Relaxed structures: HfSi2 on InAs(110)

The contact is strained to fit the semiconductor's face, in one or more orientations, and the learned potential PET-MAD chose the terminations. DFT then relaxed each cell, with the semiconductor's middle held.

A periodic cell with two interfaces (As41Hf24In36Si37), relaxed in r2SCAN:
138
Lattice="4.319 6.1079 0 -8.6379 6.1079 0 -0.2159 4.4147 40.2194" pbc="T T T"
In -4.319 6.108 1.08
In 0 6.108 1.08
As -6.478 7.635 1.08
As -2.159 7.635 1.08
As 2.159 7.635 1.08
In -4.319 12.216 1.08
In -2.159 3.054 3.239
As -4.319 4.581 3.239
As 0 4.581 3.239
In -6.478 9.162 3.239
In -2.159 9.162 3.239
As -4.319 10.689 3.239
In -4.319 6.108 5.399
In 0 6.108 5.399
As -6.478 7.635 5.399
As -2.16 7.635 5.399
As 2.159 7.635 5.399
In -4.319 12.216 5.399
As -4.324 4.529 7.548
In -6.493 9.223 7.481
As -4.297 10.654 7.502
In -2.152 3.029 7.584
As -0.022 4.617 7.56
In -2.163 9.08 7.659
As -6.438 7.537 9.473
In -4.388 12.253 9.577
In -4.307 5.989 9.746
In 0.046 6.133 9.742
As 2.166 7.756 9.822
As -2.196 7.594 9.911
In -6.529 8.986 11.656
As -4.452 10.82 11.812
As 0.107 4.561 11.885
As -4.366 4.472 11.966
In -2.34 9.161 12.156
In -2.113 3.041 12.354
In 1.845 6.22 13.116
In -7.233 6.567 13.116
In -4.787 5.744 14.255
As -2.805 8.776 14.93
As -2.256 3.702 15.147
As 0.011 6.699 15.257
As -7.954 7.758 15.347
As -5.804 10.817 15.266
Hf -5.343 8.342 16.142
Hf -3.295 11.291 16.134
Hf 0.325 4.187 16.219
Hf -2.436 6.244 16.177
Hf 2.498 7.216 16.239
Hf -0.343 9.13 16.198
Si -0.723 2.646 18.314
Si -3.602 4.685 18.264
Si -1.097 5.186 18.332
Si 1.434 5.691 18.326
Si -6.467 6.718 18.255
Si -3.954 7.218 18.257
Si -1.441 7.731 18.308
Si 1.077 8.238 18.349
Si -6.824 9.254 18.307
Si -4.307 9.77 18.267
Si -1.787 10.275 18.257
Si -4.674 12.303 18.319
Hf -0.005 6.706 20.447
Hf -2.88 8.751 20.418
Hf 2.154 9.769 20.44
Hf -5.75 10.778 20.427
Hf -0.721 11.8 20.399
Hf -3.588 13.833 20.42
Si 0.366 4.161 21.227
Si -2.53 6.207 21.224
Si 2.523 7.216 21.224
Si -5.392 8.232 21.219
Si -0.368 9.261 21.22
Si -3.232 11.288 21.221
Si 1.442 5.688 22.748
Si -1.443 7.73 22.744
Si 3.602 8.743 22.741
Si -4.317 9.76 22.739
Si 0.713 10.784 22.741
Si -2.154 12.814 22.736
Hf 1.081 8.236 23.548
Hf -4.676 12.305 23.55
Hf -1.082 5.181 23.554
Hf -3.961 7.218 23.558
Hf -6.835 9.252 23.558
Hf -1.802 10.275 23.553
Si 0.364 4.167 25.697
Si -2.523 6.198 25.687
Si 0 6.709 25.672
Si 2.52 7.215 25.676
Si -5.394 8.235 25.691
Si -2.883 8.743 25.664
Si -0.353 9.258 25.67
Si 2.16 9.77 25.668
Si -5.757 10.78 25.673
Si -3.247 11.285 25.689
Si -0.716 11.798 25.671
Si -3.598 13.83 25.66
Hf 1.452 5.68 27.823
Hf -1.436 7.76 27.775
Hf 3.607 8.724 27.792
Hf -4.305 9.785 27.814
Hf 0.713 10.769 27.796
Hf -2.188 12.797 27.804
As 1.126 8.222 28.82
As -6.837 9.212 28.799
As -1.823 10.28 28.774
As -4.69 12.329 28.813
As -1.08 5.189 28.88
As -3.976 7.194 29
Si -2.148 6.582 30.421
In -0.701 8.809 30.733
In -5.648 13.861 30.947
In -5.595 8.295 31.021
In -0.294 4.096 32.416
As -2.433 12.279 32.478
As -2.395 5.799 32.649
In -4.6 10.522 32.589
As -6.802 12.046 32.569
In -0.389 10.623 32.764
In -2.375 7.469 34.821
In 1.944 7.469 34.821
As -4.535 8.996 34.821
As -0.216 8.996 34.821
In -2.375 13.577 34.821
As -4.535 15.104 34.821
In -0.216 4.415 36.98
As -2.375 5.942 36.98
In -4.535 10.523 36.98
In -0.216 10.523 36.98
As -6.694 12.05 36.98
As -2.375 12.05 36.98
In -2.375 7.469 39.14
In 1.944 7.469 39.14
As -4.535 8.996 39.14
As -0.216 8.996 39.14
In -2.375 13.577 39.14
As -4.535 15.104 39.14

A periodic cell with two interfaces (As36Hf30In34Si47), relaxed in r2SCAN:
147
Lattice="4.319 6.1079 0 -8.6379 6.1079 0 4.2507 -2.2664 41.2906" pbc="T T T"
In -4.319 6.108 1.08
In 0 6.108 1.08
In 4.319 6.108 1.08
As -6.478 7.635 1.08
As -2.16 7.635 1.08
As 2.159 7.635 1.08
In -2.16 3.054 3.239
In 2.16 3.054 3.239
As -4.319 4.581 3.239
As 0 4.581 3.239
In -2.159 9.162 3.239
As -4.319 10.689 3.239
In -4.319 6.108 5.399
In 0 6.108 5.399
In 4.319 6.108 5.399
As -6.478 7.635 5.399
As -2.16 7.635 5.399
As 2.159 7.635 5.399
In -2.214 3.109 7.494
As 0.004 4.518 7.478
In -2.083 9.258 7.483
As -4.348 10.591 7.495
In 2.13 2.973 7.579
As -4.296 4.737 7.733
In 0.023 6.163 9.479
As 2.233 7.577 9.514
As -2.112 7.762 9.628
As 2.045 1.413 9.735
In 4.258 5.848 9.733
In -4.259 6.253 10.08
In -2.046 2.902 11.728
In -0.841 8.443 11.809
In 0.965 2.445 11.882
As -0.282 5.126 11.867
As 3.997 4.967 12.42
As -4.15 5.946 12.803
Hf 1.391 4.428 14.028
Hf -6.582 5.362 14.018
Hf -1.596 6.323 14.005
Hf -4.43 8.466 13.985
Hf -0.79 1.241 14.085
Hf -3.749 3.426 14.078
Si 0.969 6.952 14.545
Si 1.745 1.804 14.646
Si -1.2 3.831 14.731
Si -1.95 8.922 14.663
Si 3.849 4.869 14.925
Si -5.352 6.805 16.021
Si -2.774 4.976 16.051
Si 0.291 2.812 16.234
Si -0.463 7.906 16.208
Si 2.351 5.925 16.332
Si -3.33 9.938 16.346
Hf 0.647 0.294 17.047
Hf -2.268 2.379 17.02
Hf -0.16 5.349 17.026
Hf 2.773 3.304 17.054
Hf -5.16 4.331 17.057
Hf -2.97 7.435 17.055
Si -0.831 1.314 19.147
Si 1.699 1.808 19.143
Si -1.186 3.848 19.136
Si 3.855 4.867 19.133
Si -4.068 5.886 19.126
Si 0.966 6.903 19.127
Si -1.905 8.933 19.147
Si 2.062 -0.727 19.168
Si 4.212 2.31 19.173
Si -3.708 3.335 19.16
Si 1.318 4.357 19.151
Si -1.549 6.393 19.163
Hf 3.133 0.794 21.287
Hf 0.251 2.83 21.283
Hf 5.291 3.847 21.281
Hf -2.625 4.864 21.278
Hf 2.409 5.886 21.267
Hf -0.464 7.916 21.279
Si 0.608 0.284 22.028
Si -2.265 2.319 22.028
Si 2.773 3.34 22.032
Si -5.145 4.355 22.027
Si -0.108 5.375 22.034
Si -2.985 7.41 22.038
Si 2.049 -0.735 23.616
Si -0.827 1.301 23.622
Si 4.213 2.323 23.626
Si -3.702 3.338 23.616
Si 1.333 4.357 23.618
Si -1.545 6.391 23.628
Hf 1.691 1.812 24.371
Hf -1.184 3.846 24.373
Hf 3.847 4.867 24.378
Hf -4.07 5.879 24.366
Hf 0.975 6.902 24.379
Hf -1.899 8.942 24.375
Si 0.613 0.283 26.512
Si 3.132 0.787 26.523
Si -2.268 2.323 26.518
Si 0.252 2.834 26.533
Si 2.758 3.344 26.496
Si 5.297 3.847 26.534
Si -5.139 4.356 26.519
Si -2.624 4.866 26.527
Si -0.098 5.374 26.509
Si 2.407 5.883 26.547
Si -2.984 7.402 26.491
Si -0.46 7.929 26.541
Hf 4.204 2.309 28.609
Hf -1.565 6.352 28.631
Hf 2.039 -0.746 28.678
Hf -0.811 1.315 28.673
Hf -3.643 3.389 28.674
Hf 1.308 4.331 28.671
As 1.723 1.79 29.58
As 3.844 4.798 29.635
As -1.912 8.882 29.631
As -1.192 3.843 29.711
As -4.08 5.934 29.704
As 0.939 6.921 29.705
In 2.828 6.393 31.624
In -0.274 8.282 31.713
In 5.083 1.318 31.941
In 0.972 1.657 32.083
As 2.047 -0.556 33.553
In 4.402 3.708 33.644
In -0.066 3.797 33.629
As -2.151 5.552 33.571
In -4.349 4.055 33.829
As 2.157 5.203 33.839
In 2.091 0.788 35.892
As -0.068 2.315 35.892
As 4.251 2.315 35.892
In -2.228 6.896 35.892
In 2.091 6.896 35.892
As -0.068 8.423 35.892
As 2.091 -0.739 38.051
In -4.387 3.842 38.051
In -0.068 3.842 38.051
In 4.251 3.842 38.051
As -2.228 5.369 38.051
As 2.091 5.369 38.051
In 2.091 0.788 40.211
As -0.068 2.315 40.211
As 4.251 2.315 40.211
In -2.228 6.896 40.211
In 2.091 6.896 40.211
As -0.068 8.423 40.211
